Relaxed surfaces of Ba3CoTa2O9 (P-3m1)

Miller indices refer to the conventional cell with roughly a = 5.8 Å, c = 7.1 Å. A slab's termination, or an adsorbate's site, needn't be the most stable one. Unless it was free, the lattice is the bulk crystal's, which may come from another functional.

A (0001) slab (12 Ba, 4 Co, 36 O and 8 Ta atoms), relaxed in r2SCAN:
60
Lattice="5.7711 0 0 0 9.9959 0 0 0 30.0253" pbc="T T F"
Co 0 0.059 8.641
O 0 1.791 9.03
Ba 0 6.529 8.989
O 1.482 9.076 9.043
O 4.289 9.076 9.043
Ba 2.886 1.934 9.08
O 1.396 4.157 9.243
O 4.375 4.157 9.243
O 2.886 6.696 9.26
Ta 2.886 8.29 10.149
Ta 0 3.411 10.199
O 2.886 0.05 11.42
Ba 2.886 5.027 11.403
O 1.423 7.552 11.437
O 4.348 7.552 11.437
O 1.444 2.46 11.453
O 4.327 2.46 11.453
O 0 5.022 11.467
Ba 0 0.014 11.672
Ta 2.886 1.669 12.686
Ta 0 6.683 12.699
O 2.886 3.298 13.748
O 1.403 5.887 13.738
O 4.368 5.887 13.738
O 1.493 0.863 13.785
O 4.278 0.863 13.785
O 0 8.288 13.792
Ba 0 3.335 13.877
Ba 2.886 8.328 13.864
Co 2.886 4.992 14.962
Co 0 0.006 15.064
Ba 2.886 1.663 16.148
O 1.392 4.135 16.24
O 4.379 4.135 16.24
Ba 0 6.666 16.161
O 2.886 6.705 16.233
O 0 1.7 16.278
O 1.483 9.106 16.287
O 4.288 9.106 16.287
Ta 0 3.329 17.339
Ta 2.886 8.31 17.326
Ba 2.886 4.984 18.353
O 1.441 2.538 18.572
O 4.33 2.538 18.572
O 0 4.948 18.606
O 1.463 7.442 18.588
O 4.308 7.442 18.588
Ba 0 9.967 18.622
O 2.886 9.972 18.558
Ta 2.886 1.587 19.827
Ta 0 6.703 19.877
O 1.489 0.841 20.782
O 4.282 0.841 20.782
O 0 8.298 20.765
Ba 0 3.064 20.945
O 2.886 3.207 20.996
O 1.403 5.918 20.983
O 4.368 5.918 20.983
Ba 2.886 8.464 21.036
Co 2.886 4.939 21.384

A (0001) slab with CO added as an adsorbate (12 Ba, 1 C, 4 Co, 37 O and 8 Ta atoms), relaxed in r2SCAN with the first 49 atoms held:
62
Lattice="5.7711 0 0 0 9.9959 0 0 0 30.0253" pbc="T T F"
Co 0 0.059 7.391
Ba 0 6.529 7.739
O 0 1.791 7.78
Ba 2.886 1.934 7.83
O 1.482 9.076 7.793
O 4.289 9.076 7.793
O 1.396 4.157 7.993
O 4.375 4.157 7.993
O 2.886 6.696 8.01
Ta 0 3.411 8.949
Ta 2.886 8.29 8.899
O 2.886 0.05 10.17
O 1.444 2.46 10.203
O 4.327 2.46 10.203
O 0 5.022 10.217
Ba 2.886 5.027 10.153
O 1.423 7.552 10.187
O 4.348 7.552 10.187
Ba 0 0.014 10.422
Ta 2.886 1.669 11.436
Ta 0 6.683 11.449
O 1.493 0.863 12.535
O 4.278 0.863 12.535
O 2.886 3.298 12.498
O 1.403 5.887 12.488
O 4.368 5.887 12.488
O 0 8.288 12.542
Ba 0 3.335 12.627
Ba 2.886 8.328 12.614
Co 2.886 4.992 13.712
Co 0 0.006 13.814
Ba 2.886 1.663 14.898
Ba 0 6.666 14.911
O 0 1.7 15.028
O 1.392 4.135 14.99
O 4.379 4.135 14.99
O 2.886 6.705 14.983
O 1.483 9.106 15.037
O 4.288 9.106 15.037
Ta 0 3.329 16.089
Ta 2.886 8.31 16.076
Ba 2.886 4.984 17.103
O 1.441 2.538 17.322
O 4.33 2.538 17.322
O 1.463 7.442 17.338
O 4.308 7.442 17.338
O 2.886 9.972 17.308
O 0 4.948 17.356
Ba 0 9.967 17.372
Ta 2.886 1.636 18.587
Ta 0 6.669 18.605
O 1.494 0.866 19.538
O 4.277 0.866 19.538
O 2.885 3.319 19.629
O 1.423 5.806 19.642
O 4.349 5.805 19.643
O 5.77 8.228 19.563
Ba 0 3.11 19.677
Ba 2.886 8.503 19.759
Co 2.886 4.99 20.422
C 2.884 4.995 22.226
O 2.881 4.997 23.373

A (0001) slab (12 Ba, 4 Co, 36 O and 8 Ta atoms), relaxed in HSE06+D4 with the first 49 atoms held:
60
Lattice="5.7711 0 0 0 9.9959 0 0 0 30.0253" pbc="T T F"
Co 0 0.059 7.391
Ba 0 6.529 7.739
O 0 1.791 7.78
Ba 2.886 1.934 7.83
O 1.482 9.076 7.793
O 4.289 9.076 7.793
O 1.396 4.157 7.993
O 4.375 4.157 7.993
O 2.886 6.696 8.01
Ta 0 3.411 8.949
Ta 2.886 8.29 8.899
O 2.886 0.05 10.17
O 1.444 2.46 10.203
O 4.327 2.46 10.203
O 0 5.022 10.217
Ba 2.886 5.027 10.153
O 1.423 7.552 10.187
O 4.348 7.552 10.187
Ba 0 0.014 10.422
Ta 2.886 1.669 11.436
Ta 0 6.683 11.449
O 1.493 0.863 12.535
O 4.278 0.863 12.535
O 2.886 3.298 12.498
O 1.403 5.887 12.488
O 4.368 5.887 12.488
O 0 8.288 12.542
Ba 0 3.335 12.627
Ba 2.886 8.328 12.614
Co 2.886 4.992 13.712
Co 0 0.006 13.814
Ba 2.886 1.663 14.898
Ba 0 6.666 14.911
O 0 1.7 15.028
O 1.392 4.135 14.99
O 4.379 4.135 14.99
O 2.886 6.705 14.983
O 1.483 9.106 15.037
O 4.288 9.106 15.037
Ta 0 3.329 16.089
Ta 2.886 8.31 16.076
Ba 2.886 4.984 17.103
O 1.441 2.538 17.322
O 4.33 2.538 17.322
O 1.463 7.442 17.338
O 4.308 7.442 17.338
O 2.886 9.972 17.308
O 0 4.948 17.356
Ba 0 9.967 17.372
Ta 2.886 1.593 18.568
Ta 0 6.702 18.626
O 1.491 0.845 19.513
O 4.28 0.845 19.513
O 0 8.299 19.494
Ba 0 3.037 19.657
O 2.886 3.207 19.727
O 1.398 5.926 19.722
O 4.373 5.926 19.722
Ba 2.886 8.473 19.738
Co 2.886 4.948 20.137

A (0001) slab with CO added as an adsorbate (12 Ba, 1 C, 4 Co, 37 O and 8 Ta atoms), relaxed in HSE06+D4 with the first 49 atoms held:
62
Lattice="5.7711 0 0 0 9.9959 0 0 0 30.0253" pbc="T T F"
Co 0 0.059 7.391
Ba 0 6.529 7.739
O 0 1.791 7.78
Ba 2.886 1.934 7.83
O 1.482 9.076 7.793
O 4.289 9.076 7.793
O 1.396 4.157 7.993
O 4.375 4.157 7.993
O 2.886 6.696 8.01
Ta 0 3.411 8.949
Ta 2.886 8.29 8.899
O 2.886 0.05 10.17
O 1.444 2.46 10.203
O 4.327 2.46 10.203
O 0 5.022 10.217
Ba 2.886 5.027 10.153
O 1.423 7.552 10.187
O 4.348 7.552 10.187
Ba 0 0.014 10.422
Ta 2.886 1.669 11.436
Ta 0 6.683 11.449
O 1.493 0.863 12.535
O 4.278 0.863 12.535
O 2.886 3.298 12.498
O 1.403 5.887 12.488
O 4.368 5.887 12.488
O 0 8.288 12.542
Ba 0 3.335 12.627
Ba 2.886 8.328 12.614
Co 2.886 4.992 13.712
Co 0 0.006 13.814
Ba 2.886 1.663 14.898
Ba 0 6.666 14.911
O 0 1.7 15.028
O 1.392 4.135 14.99
O 4.379 4.135 14.99
O 2.886 6.705 14.983
O 1.483 9.106 15.037
O 4.288 9.106 15.037
Ta 0 3.329 16.089
Ta 2.886 8.31 16.076
Ba 2.886 4.984 17.103
O 1.441 2.538 17.322
O 4.33 2.538 17.322
O 1.463 7.442 17.338
O 4.308 7.442 17.338
O 2.886 9.972 17.308
O 0 4.948 17.356
Ba 0 9.967 17.372
Ta 2.885 1.643 18.582
Ta 0.001 6.67 18.61
O 1.496 0.868 19.52
O 4.275 0.868 19.52
O 0 8.235 19.544
Ba 0 3.097 19.617
O 2.885 3.307 19.622
O 1.411 5.817 19.643
O 4.363 5.816 19.644
Ba 2.886 8.515 19.695
Co 2.887 4.993 20.394
C 2.891 5.019 22.257
O 2.899 5.059 23.388
